Relaxed structures: Cmc21 Sr2Nb2O7(010) on P63/mmc AgAlO2(10-10)

3 cells of Sr2Nb2O7(010) on 2 of AgAlO2(10-10), with [001] along [1-210]; the film is strained by +2.9% and +0.4% in the plane and −0.9% along its normal. The learned potential PET-MAD placed the film on the substrate, for up to three pairs of terminations. DFT then relaxed up to 6 Å on each side of the interface, with the rest of the substrate held and the rest of the film rigid, and the same atoms of each slab alone.

The interface (32 Ag, 32 Al, 24 Nb, 148 O and 24 Sr atoms), relaxed in r2SCAN+rVV10:
260
Lattice="5.7384 0 0 0 12.2236 0 0 0 60.48" pbc="T T F"
Ag 0.002 3.053 7.693
Ag 2.872 3.053 7.693
O 2.868 0.948 7.874
O 5.737 0.948 7.874
O 2.867 5.158 7.874
O 5.737 5.158 7.874
Al 1.434 0.211 8.711
Al 4.303 0.211 8.711
Al 1.434 5.895 8.71
Al 4.303 5.895 8.71
O 2.868 7.041 9.412
O 5.737 7.041 9.412
Ag 0.001 9.167 9.414
Ag 2.87 9.167 9.414
O 2.868 11.29 9.414
O 5.737 11.29 9.414
Ag 1.435 3.055 10.29
Ag 4.304 3.055 10.29
O 1.435 0.957 10.399
O 4.304 0.957 10.399
O 1.434 5.152 10.399
O 4.303 5.152 10.399
Al 0 6.134 11.163
Al 2.869 6.134 11.163
Al 0 12.2 11.163
Al 2.869 12.2 11.163
Ag 1.436 9.167 11.95
Ag 4.305 9.167 11.95
O 1.435 7.079 11.979
O 4.304 7.079 11.979
O 1.434 11.254 11.979
O 4.303 11.254 11.979
O 0 0.942 12.82
O 2.869 0.942 12.82
Ag 0.001 3.056 12.796
Ag 2.87 3.056 12.796
O 0 5.169 12.82
O 2.869 5.169 12.82
Al 1.435 0 13.641
Al 4.304 0 13.641
Al 1.435 6.112 13.641
Al 4.304 6.112 13.641
O 0 7.065 14.47
O 2.869 7.065 14.47
Ag 0 9.168 14.47
Ag 2.869 9.168 14.47
O 0 11.27 14.47
O 2.869 11.27 14.47
O 1.435 0.954 15.298
O 4.304 0.954 15.298
Ag 1.435 3.056 15.298
Ag 4.304 3.056 15.298
O 1.435 5.158 15.298
O 4.304 5.158 15.298
Al 0 0 16.126
Al 2.869 0 16.126
Al 0 6.112 16.126
Al 2.869 6.112 16.126
O 1.435 7.065 16.954
O 4.304 7.065 16.954
Ag 1.435 9.168 16.954
Ag 4.304 9.168 16.954
O 1.435 11.27 16.954
O 4.304 11.27 16.954
O 0 0.954 17.783
O 2.869 0.954 17.783
Ag 0 3.056 17.783
Ag 2.869 3.056 17.783
O 0 5.158 17.783
O 2.869 5.158 17.783
Al 1.435 0 18.611
Al 4.304 0 18.611
Al 1.435 6.112 18.611
Al 4.304 6.112 18.611
O 0 7.065 19.439
O 2.869 7.065 19.439
Ag 0 9.168 19.439
Ag 2.869 9.168 19.439
O 0 11.27 19.439
O 2.869 11.27 19.439
O 1.435 0.954 20.267
O 4.304 0.954 20.267
Ag 1.435 3.056 20.267
Ag 4.304 3.056 20.267
O 1.435 5.158 20.267
O 4.304 5.158 20.267
Al 0 0 21.096
Al 2.869 0 21.096
Al 0 6.112 21.096
Al 2.869 6.112 21.096
O 1.431 7.056 21.924
O 4.307 7.055 21.925
Ag 1.433 9.168 21.896
Ag 4.309 9.167 21.89
O 1.432 11.28 21.924
O 4.307 11.28 21.924
O 0.001 0.972 22.758
O 2.869 0.972 22.758
Ag 2.873 3.058 22.784
Ag 5.736 3.058 22.788
O 0.001 5.144 22.764
O 2.869 5.143 22.763
Al 1.427 0.029 23.583
Al 4.313 0.029 23.581
Al 1.426 6.09 23.589
Al 4.313 6.088 23.589
O 2.865 7.053 24.348
Ag 2.884 9.171 24.305
Ag 5.735 9.169 24.332
O 2.867 11.291 24.347
O 0.004 7.036 24.403
O 0.004 11.305 24.4
O 1.442 0.986 25.32
O 4.298 0.982 25.312
Ag 1.443 3.063 25.326
O 1.441 5.139 25.336
O 4.296 5.142 25.324
Ag 4.3 3.063 25.363
Al 2.883 6.271 26.012
Al 2.888 12.083 26.004
Al 5.72 6.191 26.134
Al 5.72 12.158 26.115
Ag 1.476 9.184 26.669
Ag 4.292 9.175 26.725
O 4.277 7.057 26.848
O 4.281 11.301 26.848
O 1.457 7.033 26.857
O 1.458 11.334 26.855
O 0.001 1.078 28.213
O 5.733 5.078 28.2
O 0.137 9.175 28.641
O 2.93 1.153 28.716
O 2.922 5.048 28.721
Sr 1.396 3.111 28.876
O 2.917 9.219 28.985
Sr 1.519 7.145 29.234
Sr 1.509 11.3 29.219
Nb 4.506 1.121 29.581
Nb 4.501 5.181 29.573
Nb 4.51 9.3 29.825
O 4.75 3.071 29.954
O 4.636 7.086 30.044
O 4.659 11.289 30.064
O 0.717 1.05 31.024
O 0.712 5.102 31.021
O 0.68 9.165 31.145
O 3.558 1.08 31.546
O 3.553 5.056 31.539
O 3.64 9.18 31.681
Nb 1.856 1.121 32.483
Nb 1.858 5.16 32.48
Nb 1.86 9.253 32.548
Sr 4.744 3.121 32.571
Sr 4.729 7.136 32.616
Sr 4.714 11.327 32.643
O 1.927 3.063 32.722
O 1.965 7.122 32.682
O 1.962 11.217 32.681
O 0.383 1.004 33.812
O 0.383 5.079 33.812
O 0.383 9.153 33.812
O 3.247 1.015 34.231
O 3.247 5.09 34.231
O 3.247 9.165 34.231
O 4.815 3.058 35.327
O 4.815 7.133 35.327
O 4.815 11.207 35.327
Sr 1.841 3.132 35.41
Sr 1.841 7.207 35.41
Sr 1.841 11.281 35.41
Nb 4.693 1.139 35.55
Nb 4.693 5.213 35.55
Nb 4.693 9.288 35.55
O 0.708 1.026 36.459
O 0.708 5.101 36.459
O 0.708 9.175 36.459
O 3.545 1.02 36.976
O 3.545 5.095 36.976
O 3.545 9.169 36.976
O 1.834 3.073 38.031
O 1.834 7.147 38.031
O 1.834 11.222 38.031
Nb 1.645 1.158 38.311
Nb 1.645 5.233 38.311
Nb 1.645 9.307 38.311
O 0.137 1.073 39.322
O 0.137 5.147 39.322
O 0.137 9.222 39.322
Sr 4.306 3.12 39.462
Sr 4.306 7.195 39.462
Sr 4.306 11.269 39.462
O 2.873 1.056 39.705
O 2.873 5.13 39.705
O 2.873 9.205 39.705
O 0.005 3.093 41.534
O 0.005 7.168 41.534
O 0.005 11.242 41.534
Sr 1.438 1.077 41.774
Sr 1.438 5.152 41.774
Sr 1.438 9.226 41.774
O 3.008 3.104 41.916
O 3.008 7.178 41.916
O 3.008 11.253 41.916
Nb 4.515 3.183 42.928
Nb 4.515 7.258 42.928
Nb 4.515 11.333 42.928
O 4.698 1.033 43.207
O 4.698 5.108 43.207
O 4.698 9.182 43.207
O 0.67 3.065 44.269
O 0.67 7.139 44.269
O 0.67 11.214 44.269
O 3.576 3.061 44.782
O 3.576 7.136 44.782
O 3.576 11.21 44.782
Nb 1.824 3.179 45.691
Nb 1.824 7.254 45.691
Nb 1.824 11.328 45.691
Sr 4.712 1.089 45.826
Sr 4.712 5.164 45.826
Sr 4.712 9.238 45.826
O 1.945 1.021 45.914
O 1.945 5.095 45.914
O 1.945 9.17 45.914
O 0.383 3.041 47.014
O 0.383 7.116 47.014
O 0.383 11.19 47.014
O 3.247 3.053 47.433
O 3.247 7.127 47.433
O 3.247 11.202 47.433
O 4.813 1.026 48.543
O 4.813 5.101 48.543
O 4.813 9.175 48.543
Sr 1.851 1.095 48.636
Sr 1.851 5.17 48.636
Sr 1.851 9.244 48.636
Nb 4.716 3.159 48.744
Nb 4.716 7.233 48.744
Nb 4.716 11.308 48.744
O 0.722 3.084 49.648
O 0.722 7.159 49.648
O 0.722 11.233 49.648
O 3.589 3.067 50.197
O 3.589 7.141 50.197
O 3.589 11.216 50.197
O 1.751 1.057 51.249
O 1.751 5.131 51.249
O 1.751 9.206 51.249
Nb 1.553 3.16 51.596
Nb 1.553 7.234 51.596
Nb 1.553 11.309 51.596
Sr 4.229 1.099 52.172
Sr 4.229 5.173 52.172
Sr 4.229 9.248 52.172
O 5.719 3.123 52.477
O 5.719 7.197 52.477
O 5.719 11.272 52.477
O 2.87 3.096 52.849
O 2.87 7.171 52.849
O 2.87 11.245 52.849

The strained slab of Cmc21 Sr2Nb2O7(010) alone (24 Nb, 84 O and 24 Sr atoms), relaxed in r2SCAN+rVV10:
132
Lattice="5.7384 0 0 0 12.2236 0 0 0 38.4" pbc="T T F"
O 0.039 1.052 6.976
O 0.039 5.126 6.976
O 0.039 9.2 6.976
O 2.899 1.064 7.353
O 2.899 5.138 7.352
O 2.899 9.213 7.352
Sr 1.398 3.105 7.636
Sr 1.398 7.179 7.636
Sr 1.397 11.254 7.635
Nb 4.468 1.081 8.237
Nb 4.468 5.156 8.237
Nb 4.469 9.23 8.237
O 4.657 3.086 8.582
O 4.657 7.161 8.582
O 4.658 11.235 8.582
O 0.713 1.034 9.639
O 0.714 5.108 9.64
O 0.713 9.182 9.64
O 3.592 1.04 10.171
O 3.592 5.115 10.172
O 3.592 9.19 10.171
Nb 1.86 1.104 11.084
Nb 1.86 5.179 11.084
Nb 1.86 9.253 11.084
Sr 4.728 3.12 11.192
Sr 4.729 7.194 11.192
Sr 4.729 11.269 11.191
O 1.958 3.063 11.28
O 1.957 7.137 11.28
O 1.957 11.212 11.28
O 0.394 1.004 12.393
O 0.394 5.079 12.393
O 0.394 9.153 12.393
O 3.257 1.015 12.811
O 3.257 5.09 12.811
O 3.257 9.164 12.811
O 4.825 3.058 13.907
O 4.825 7.133 13.907
O 4.825 11.207 13.907
Sr 1.852 3.132 13.99
Sr 1.852 7.206 13.99
Sr 1.852 11.281 13.99
Nb 4.704 1.138 14.131
Nb 4.704 5.213 14.131
Nb 4.704 9.287 14.131
O 0.719 1.026 15.04
O 0.719 5.101 15.04
O 0.719 9.175 15.04
O 3.556 1.02 15.556
O 3.556 5.095 15.556
O 3.556 9.169 15.556
O 1.845 3.073 16.611
O 1.845 7.147 16.611
O 1.845 11.222 16.611
Nb 1.656 1.158 16.891
Nb 1.656 5.233 16.891
Nb 1.656 9.307 16.891
O 0.148 1.072 17.902
O 0.148 5.147 17.902
O 0.148 9.221 17.902
Sr 4.316 3.12 18.042
Sr 4.316 7.195 18.042
Sr 4.316 11.269 18.042
O 2.884 1.056 18.285
O 2.884 5.13 18.285
O 2.884 9.205 18.285
O 0.015 3.093 20.115
O 0.015 7.167 20.115
O 0.015 11.242 20.115
Sr 1.448 1.077 20.354
Sr 1.448 5.152 20.354
Sr 1.448 9.226 20.354
O 3.018 3.104 20.497
O 3.018 7.178 20.497
O 3.018 11.253 20.497
Nb 4.526 3.183 21.509
Nb 4.526 7.258 21.509
Nb 4.526 11.332 21.509
O 4.709 1.033 21.788
O 4.709 5.108 21.788
O 4.709 9.182 21.788
O 0.68 3.065 22.85
O 0.68 7.139 22.85
O 0.68 11.214 22.85
O 3.587 3.061 23.363
O 3.587 7.136 23.363
O 3.587 11.21 23.363
Nb 1.834 3.179 24.271
Nb 1.834 7.254 24.271
Nb 1.834 11.328 24.271
Sr 4.723 1.089 24.407
Sr 4.723 5.164 24.407
Sr 4.723 9.238 24.407
O 1.955 1.021 24.495
O 1.955 5.095 24.495
O 1.955 9.17 24.495
O 0.394 3.041 25.595
O 0.394 7.116 25.595
O 0.394 11.19 25.595
O 3.257 3.053 26.014
O 3.257 7.127 26.014
O 3.257 11.202 26.014
O 4.824 1.026 27.124
O 4.824 5.101 27.124
O 4.824 9.175 27.124
Sr 1.861 1.095 27.217
Sr 1.861 5.17 27.217
Sr 1.861 9.244 27.217
Nb 4.727 3.159 27.325
Nb 4.727 7.233 27.325
Nb 4.727 11.308 27.325
O 0.733 3.084 28.229
O 0.733 7.158 28.229
O 0.733 11.233 28.229
O 3.6 3.067 28.777
O 3.6 7.141 28.777
O 3.6 11.216 28.777
O 1.761 1.056 29.829
O 1.761 5.131 29.829
O 1.761 9.206 29.829
Nb 1.564 3.16 30.177
Nb 1.564 7.234 30.177
Nb 1.564 11.309 30.177
Sr 4.24 1.099 30.752
Sr 4.24 5.173 30.752
Sr 4.24 9.248 30.752
O 5.73 3.123 31.057
O 5.73 7.197 31.057
O 5.73 11.272 31.057
O 2.881 3.096 31.429
O 2.881 7.171 31.429
O 2.881 11.245 31.429
